Relaxed structures from a DFT study of RuO3(OH) adsorbed on Ru(10-15)

They can include metastable forms and reference structures, such as a clean host or a free molecule. Learned potentials proposed many of the starting structures, and made any amorphous part.

A slab (HO4Ru81), relaxed in rev-vdW-DF2 with the first 40 atoms held:
86
Lattice="12.5651 0 0 -1.1695 10.7792 0 0 0 22.5" pbc="T T F"
Ru 6.883 0.747 6
Ru 6.591 3.442 6
Ru 6.299 6.136 6
Ru 6.006 8.831 6
Ru 0.308 0.034 6.134
Ru 0.016 2.728 6.134
Ru -0.276 5.423 6.134
Ru -0.569 8.118 6.134
Ru 4.544 1.856 6.804
Ru 4.252 4.551 6.804
Ru 3.96 7.246 6.804
Ru 3.667 9.941 6.804
Ru 10.535 1.143 6.937
Ru 10.242 3.838 6.937
Ru 9.95 6.533 6.937
Ru 9.657 9.227 6.937
Ru 2.498 0.271 7.607
Ru 2.205 2.966 7.607
Ru 1.913 5.661 7.607
Ru 1.621 8.355 7.607
Ru 8.196 2.252 7.741
Ru 7.903 4.947 7.741
Ru 7.611 7.642 7.741
Ru 7.318 10.337 7.741
Ru 0.159 1.381 8.411
Ru -0.134 4.075 8.411
Ru -0.426 6.77 8.411
Ru -0.718 9.465 8.411
Ru 6.149 0.667 8.544
Ru 5.857 3.362 8.544
Ru 5.564 6.057 8.544
Ru 5.272 8.752 8.544
Ru 10.385 2.49 9.214
Ru 10.092 5.185 9.214
Ru 9.8 7.88 9.214
Ru 9.508 10.574 9.214
Ru 3.81 1.777 9.348
Ru 3.518 4.471 9.348
Ru 3.225 7.166 9.348
Ru 2.933 9.861 9.348
Ru 8.344 0.904 10.011
Ru 8.059 3.587 10.019
Ru 7.739 6.28 9.983
Ru 7.468 9.003 10.024
Ru 1.773 0.189 10.12
Ru 1.482 2.886 10.117
Ru 1.18 5.589 10.121
Ru 0.89 8.266 10.123
Ru 6.01 2.015 10.812
Ru 5.7 4.699 10.795
Ru 5.414 7.421 10.783
Ru 5.131 10.1 10.803
Ru 11.969 1.298 10.937
Ru 11.686 3.998 10.942
Ru 11.101 9.387 10.941
Ru 11.421 6.691 10.953
Ru 3.649 3.117 11.642
Ru 3.344 5.815 11.644
Ru 3.942 0.434 11.655
Ru 9.641 2.391 11.729
Ru 9.345 5.086 11.692
Ru 9.044 7.789 11.69
Ru 3.052 8.517 11.654
Ru 8.757 10.509 11.732
Ru 1.57 1.535 12.327
Ru 1.291 4.232 12.333
Ru 0.698 9.609 12.336
Ru 0.986 6.92 12.371
Ru 7.563 0.794 12.476
Ru 7.295 3.584 12.514
Ru 6.967 6.242 12.49
Ru 6.744 8.894 12.545
Ru 11.912 2.626 13.09
Ru 11.612 5.307 13.143
Ru 11.272 8.084 13.132
Ru 11.027 10.772 13.095
Ru 5.32 1.935 13.237
Ru 4.97 4.624 13.238
Ru 4.676 7.338 13.225
Ru 4.421 10.044 13.233
Ru 9.135 6.354 14.037
O 7.373 7.456 14.018
O 8.085 4.495 14.308
O 10.107 7.959 14.567
H 8.803 3.923 14.657
O 10.579 5.214 14.688

A slab (HO4Ru81), relaxed in rev-vdW-DF2 with the first 40 atoms held:
86
Lattice="12.5651 0 0 -1.1695 10.7792 0 0 0 22.5" pbc="T T F"
Ru 6.883 0.747 6
Ru 6.591 3.442 6
Ru 6.299 6.136 6
Ru 6.006 8.831 6
Ru 0.308 0.034 6.134
Ru 0.016 2.728 6.134
Ru -0.276 5.423 6.134
Ru -0.569 8.118 6.134
Ru 4.544 1.856 6.804
Ru 4.252 4.551 6.804
Ru 3.96 7.246 6.804
Ru 3.667 9.941 6.804
Ru 10.535 1.143 6.937
Ru 10.242 3.838 6.937
Ru 9.95 6.533 6.937
Ru 9.657 9.227 6.937
Ru 2.498 0.271 7.607
Ru 2.205 2.966 7.607
Ru 1.913 5.661 7.607
Ru 1.621 8.355 7.607
Ru 8.196 2.252 7.741
Ru 7.903 4.947 7.741
Ru 7.611 7.642 7.741
Ru 7.318 10.337 7.741
Ru 0.159 1.381 8.411
Ru -0.134 4.075 8.411
Ru -0.426 6.77 8.411
Ru -0.718 9.465 8.411
Ru 6.149 0.667 8.544
Ru 5.857 3.362 8.544
Ru 5.564 6.057 8.544
Ru 5.272 8.752 8.544
Ru 10.385 2.49 9.214
Ru 10.092 5.185 9.214
Ru 9.8 7.88 9.214
Ru 9.508 10.574 9.214
Ru 3.81 1.777 9.348
Ru 3.518 4.471 9.348
Ru 3.225 7.166 9.348
Ru 2.933 9.861 9.348
Ru 8.336 0.904 10.014
Ru 8.046 3.603 10.012
Ru 7.756 6.297 10
Ru 7.464 8.99 10.008
Ru 1.768 0.186 10.118
Ru 1.477 2.883 10.113
Ru 1.181 5.59 10.115
Ru 0.892 8.269 10.13
Ru 6.011 2.01 10.812
Ru 5.702 4.719 10.798
Ru 5.418 7.407 10.798
Ru 5.124 10.102 10.806
Ru 11.681 3.982 10.948
Ru 11.968 1.297 10.951
Ru 11.386 6.679 10.973
Ru 11.096 9.389 10.954
Ru 3.933 0.429 11.643
Ru 3.34 5.815 11.648
Ru 3.055 8.516 11.646
Ru 9.631 2.427 11.678
Ru 3.621 3.111 11.653
Ru 9.336 5.127 11.693
Ru 9.036 7.795 11.729
Ru 8.757 10.464 11.694
Ru 1.583 1.522 12.324
Ru 1.307 4.234 12.308
Ru 0.967 6.912 12.348
Ru 0.703 9.612 12.333
Ru 7.254 3.566 12.499
Ru 6.963 6.237 12.463
Ru 6.669 8.881 12.475
Ru 7.587 0.79 12.577
Ru 11.314 8.067 13.1
Ru 5.251 1.945 13.245
Ru 11.956 2.704 13.175
Ru 4.98 4.652 13.227
Ru 11.549 5.275 13.156
Ru 4.718 7.329 13.221
Ru 4.404 10.006 13.24
Ru 10.976 10.687 13.158
Ru 9.504 2.284 14.2
O 11.108 1.108 14.288
O 8.222 0.925 14.404
O 10.807 3.871 14.42
O 7.97 3.617 14.469
H 8.359 4.495 14.659

A slab (HO4Ru81), relaxed in rev-vdW-DF2 with the first 40 atoms held:
86
Lattice="12.5651 0 0 -1.1695 10.7792 0 0 0 22.5" pbc="T T F"
Ru 6.883 0.747 6
Ru 6.591 3.442 6
Ru 6.299 6.136 6
Ru 6.006 8.831 6
Ru 0.308 0.034 6.134
Ru 0.016 2.728 6.134
Ru -0.276 5.423 6.134
Ru -0.569 8.118 6.134
Ru 4.544 1.856 6.804
Ru 4.252 4.551 6.804
Ru 3.96 7.246 6.804
Ru 3.667 9.941 6.804
Ru 10.535 1.143 6.937
Ru 10.242 3.838 6.937
Ru 9.95 6.533 6.937
Ru 9.657 9.227 6.937
Ru 2.498 0.271 7.607
Ru 2.205 2.966 7.607
Ru 1.913 5.661 7.607
Ru 1.621 8.355 7.607
Ru 8.196 2.252 7.741
Ru 7.903 4.947 7.741
Ru 7.611 7.642 7.741
Ru 7.318 10.337 7.741
Ru 0.159 1.381 8.411
Ru -0.134 4.075 8.411
Ru -0.426 6.77 8.411
Ru -0.718 9.465 8.411
Ru 6.149 0.667 8.544
Ru 5.857 3.362 8.544
Ru 5.564 6.057 8.544
Ru 5.272 8.752 8.544
Ru 10.385 2.49 9.214
Ru 10.092 5.185 9.214
Ru 9.8 7.88 9.214
Ru 9.508 10.574 9.214
Ru 3.81 1.777 9.348
Ru 3.518 4.471 9.348
Ru 3.225 7.166 9.348
Ru 2.933 9.861 9.348
Ru 8.317 0.902 10.001
Ru 8.057 3.611 10.024
Ru 7.76 6.293 10.009
Ru 7.47 8.976 10.02
Ru 1.765 0.196 10.12
Ru 1.476 2.882 10.117
Ru 1.192 5.584 10.114
Ru 0.894 8.279 10.118
Ru 6.001 2.027 10.787
Ru 5.719 4.71 10.801
Ru 5.422 7.402 10.799
Ru 5.128 10.085 10.788
Ru 12.013 1.3 10.948
Ru 11.688 3.99 10.942
Ru 11.387 6.688 10.937
Ru 11.099 9.389 10.945
Ru 3.93 0.427 11.64
Ru 3.636 3.123 11.648
Ru 3.059 8.506 11.643
Ru 9.651 2.432 11.704
Ru 9.344 5.116 11.732
Ru 3.356 5.822 11.655
Ru 9.057 7.783 11.729
Ru 8.769 10.473 11.687
Ru 1.297 4.223 12.326
Ru 0.99 6.931 12.326
Ru 0.699 9.622 12.337
Ru 1.574 1.54 12.357
Ru 7.324 3.476 12.525
Ru 6.977 6.214 12.472
Ru 6.732 8.946 12.522
Ru 7.556 0.827 12.617
Ru 11.899 2.699 13.118
Ru 11.62 5.371 13.086
Ru 11.321 8.013 13.097
Ru 11.012 10.723 13.149
Ru 5.24 1.952 13.232
Ru 5.014 4.649 13.227
Ru 4.727 7.316 13.23
Ru 4.362 10 13.23
Ru 9.707 1.042 14.02
O 8.002 2.197 14.047
O 7.164 10.321 14.004
O 9.957 10.669 14.684
O 10.823 2.607 14.851
H 11.38 2.188 15.541

A slab (HO4Ru81), relaxed in rev-vdW-DF2 with the first 40 atoms held:
86
Lattice="12.5651 0 0 -1.1695 10.7792 0 0 0 22.5" pbc="T T F"
Ru 6.883 0.747 6
Ru 6.591 3.442 6
Ru 6.299 6.136 6
Ru 6.006 8.831 6
Ru 0.308 0.034 6.134
Ru 0.016 2.728 6.134
Ru -0.276 5.423 6.134
Ru -0.569 8.118 6.134
Ru 4.544 1.856 6.804
Ru 4.252 4.551 6.804
Ru 3.96 7.246 6.804
Ru 3.667 9.941 6.804
Ru 10.535 1.143 6.937
Ru 10.242 3.838 6.937
Ru 9.95 6.533 6.937
Ru 9.657 9.227 6.937
Ru 2.498 0.271 7.607
Ru 2.205 2.966 7.607
Ru 1.913 5.661 7.607
Ru 1.621 8.355 7.607
Ru 8.196 2.252 7.741
Ru 7.903 4.947 7.741
Ru 7.611 7.642 7.741
Ru 7.318 10.337 7.741
Ru 0.159 1.381 8.411
Ru -0.134 4.075 8.411
Ru -0.426 6.77 8.411
Ru -0.718 9.465 8.411
Ru 6.149 0.667 8.544
Ru 5.857 3.362 8.544
Ru 5.564 6.057 8.544
Ru 5.272 8.752 8.544
Ru 10.385 2.49 9.214
Ru 10.092 5.185 9.214
Ru 9.8 7.88 9.214
Ru 9.508 10.574 9.214
Ru 3.81 1.777 9.348
Ru 3.518 4.471 9.348
Ru 3.225 7.166 9.348
Ru 2.933 9.861 9.348
Ru 8.346 0.894 10.014
Ru 8.049 3.608 10.017
Ru 7.759 6.298 10.001
Ru 7.482 9.002 10.032
Ru 1.761 0.191 10.115
Ru 1.471 2.881 10.116
Ru 1.188 5.58 10.114
Ru 0.892 8.277 10.112
Ru 5.997 2.021 10.804
Ru 5.702 4.71 10.799
Ru 5.416 7.401 10.801
Ru 5.117 10.091 10.787
Ru 11.988 1.321 10.943
Ru 11.384 6.693 10.939
Ru 11.102 9.378 10.938
Ru 11.68 3.987 10.952
Ru 3.921 0.431 11.637
Ru 3.63 3.12 11.649
Ru 3.345 5.815 11.643
Ru 3.051 8.509 11.646
Ru 9.619 2.45 11.704
Ru 9.349 5.12 11.704
Ru 9.042 7.779 11.734
Ru 8.711 10.462 11.832
Ru 1.292 4.219 12.333
Ru 0.989 6.925 12.323
Ru 0.714 9.621 12.335
Ru 1.583 1.518 12.352
Ru 7.477 0.797 12.538
Ru 7.278 3.531 12.503
Ru 6.961 6.22 12.465
Ru 6.653 8.851 12.478
Ru 11.614 5.392 13.1
Ru 11.334 8.031 13.085
Ru 11.021 10.724 13.081
Ru 5.229 1.951 13.249
Ru 11.946 2.686 13.151
Ru 4.991 4.652 13.229
Ru 4.713 7.309 13.229
Ru 4.375 9.981 13.234
O 9.218 10.707 13.872
Ru 9.405 1.648 14.134
O 7.783 0.696 14.429
O 8.2 3.338 14.396
H 8.768 4.12 14.556
O 10.896 2.715 14.704

A slab (HO4Ru81), relaxed in rev-vdW-DF2 with the first 40 atoms held:
86
Lattice="12.5651 0 0 -1.1695 10.7792 0 0 0 22.5" pbc="T T F"
Ru 6.883 0.747 6
Ru 6.591 3.442 6
Ru 6.299 6.136 6
Ru 6.006 8.831 6
Ru 0.308 0.034 6.134
Ru 0.016 2.728 6.134
Ru -0.276 5.423 6.134
Ru -0.569 8.118 6.134
Ru 4.544 1.856 6.804
Ru 4.252 4.551 6.804
Ru 3.96 7.246 6.804
Ru 3.667 9.941 6.804
Ru 10.535 1.143 6.937
Ru 10.242 3.838 6.937
Ru 9.95 6.533 6.937
Ru 9.657 9.227 6.937
Ru 2.498 0.271 7.607
Ru 2.205 2.966 7.607
Ru 1.913 5.661 7.607
Ru 1.621 8.355 7.607
Ru 8.196 2.252 7.741
Ru 7.903 4.947 7.741
Ru 7.611 7.642 7.741
Ru 7.318 10.337 7.741
Ru 0.159 1.381 8.411
Ru -0.134 4.075 8.411
Ru -0.426 6.77 8.411
Ru -0.718 9.465 8.411
Ru 6.149 0.667 8.544
Ru 5.857 3.362 8.544
Ru 5.564 6.057 8.544
Ru 5.272 8.752 8.544
Ru 10.385 2.49 9.214
Ru 10.092 5.185 9.214
Ru 9.8 7.88 9.214
Ru 9.508 10.574 9.214
Ru 3.81 1.777 9.348
Ru 3.518 4.471 9.348
Ru 3.225 7.166 9.348
Ru 2.933 9.861 9.348
Ru 8.344 0.906 10.011
Ru 8.056 3.588 10.024
Ru 7.737 6.304 9.982
Ru 7.47 9.004 10.02
Ru 1.775 0.192 10.117
Ru 1.481 2.891 10.12
Ru 1.178 5.588 10.123
Ru 0.889 8.269 10.121
Ru 6.008 2.015 10.806
Ru 5.707 4.695 10.785
Ru 5.407 7.416 10.793
Ru 5.133 10.099 10.81
Ru 11.967 1.298 10.938
Ru 11.687 3.991 10.941
Ru 11.104 9.381 10.942
Ru 11.421 6.694 10.952
Ru 3.653 3.115 11.645
Ru 3.342 5.814 11.647
Ru 3.943 0.433 11.655
Ru 9.638 2.393 11.731
Ru 9.335 5.109 11.69
Ru 9.049 7.816 11.692
Ru 3.05 8.51 11.65
Ru 8.761 10.511 11.728
Ru 1.565 1.531 12.329
Ru 1.278 4.236 12.338
Ru 0.715 9.617 12.328
Ru 0.985 6.923 12.37
Ru 7.557 0.848 12.476
Ru 7.327 3.543 12.547
Ru 6.975 6.181 12.489
Ru 6.724 8.847 12.515
Ru 11.907 2.621 13.096
Ru 11.575 5.301 13.131
Ru 11.308 8.085 13.142
Ru 11.034 10.768 13.092
Ru 5.308 1.919 13.238
Ru 4.973 4.618 13.227
Ru 4.674 7.33 13.237
Ru 4.437 10.032 13.233
O 7.631 5.077 14.016
Ru 9.117 6.531 14.037
O 7.69 8.117 14.31
O 10.41 5.174 14.568
O 10.279 7.959 14.688
H 8.267 8.829 14.664
